Relaxed structures: F-43m BN(110) on F-43m AgI(110)

3 cells of BN(110) on 1 of AgI(110), with [1-1-2] along [1-10]; the film is strained by +4.1% and +4.1% in the plane and −0.7% along its normal. The learned potential PET-MAD placed the film on the substrate, for up to three pairs of terminations. DFT then relaxed up to 6 Å on each side of the interface, with the rest of the substrate held and the rest of the film rigid, and the same atoms of each slab alone.

The strained slab of F-43m BN(110) alone (33 B and 33 N atoms), relaxed in r2SCAN+rVV10:
66
Lattice="4.6049 0 0 0 6.5123 0 0 0 25.6" pbc="T T F"
N 2.607 2.045 6.517
N 4.139 4.217 6.519
N 1.072 6.388 6.517
B 2.378 0.579 6.706
B 3.913 2.75 6.705
B 0.841 4.921 6.703
B 0.227 0.472 7.669
N 0.254 2.081 7.688
B 1.763 2.642 7.671
N 1.79 4.251 7.683
B 3.297 4.815 7.672
N 3.325 6.423 7.688
B 2.53 0.473 9.018
N 2.531 2.1 9.011
B 4.064 2.646 9.019
N 4.07 4.274 9.011
B 0.999 4.818 9.016
N 0.996 6.445 9.009
B 0.235 0.47 10.266
N 0.232 2.1 10.266
B 1.77 2.641 10.266
N 1.767 4.271 10.266
B 3.305 4.811 10.266
N 3.302 6.441 10.266
B 2.538 0.47 11.533
N 2.535 2.1 11.533
B 4.073 2.641 11.533
N 4.07 4.271 11.533
B 1.003 4.811 11.533
N 1 6.441 11.533
B 0.235 0.47 12.8
N 0.232 2.1 12.8
B 1.77 2.641 12.8
N 1.767 4.271 12.8
B 3.305 4.811 12.8
N 3.302 6.441 12.8
B 2.538 0.47 14.068
N 2.535 2.1 14.068
B 4.073 2.641 14.068
N 4.07 4.271 14.068
B 1.003 4.811 14.068
N 1 6.441 14.068
B 0.235 0.47 15.335
N 0.232 2.1 15.335
B 1.77 2.641 15.335
N 1.767 4.271 15.335
B 3.305 4.811 15.335
N 3.302 6.441 15.335
B 2.531 0.475 16.576
N 2.532 2.101 16.588
B 4.066 2.646 16.576
N 4.067 4.272 16.588
B 0.997 4.816 16.576
N 0.997 6.443 16.588
B 0.232 0.473 17.922
N 0.259 2.081 17.912
B 1.767 2.644 17.922
N 1.794 4.252 17.912
B 3.302 4.815 17.922
N 3.329 6.423 17.912
B 2.375 0.586 18.88
B 3.91 2.756 18.88
B 0.84 4.927 18.88
N 2.61 2.049 19.079
N 4.145 4.219 19.079
N 1.075 6.39 19.079
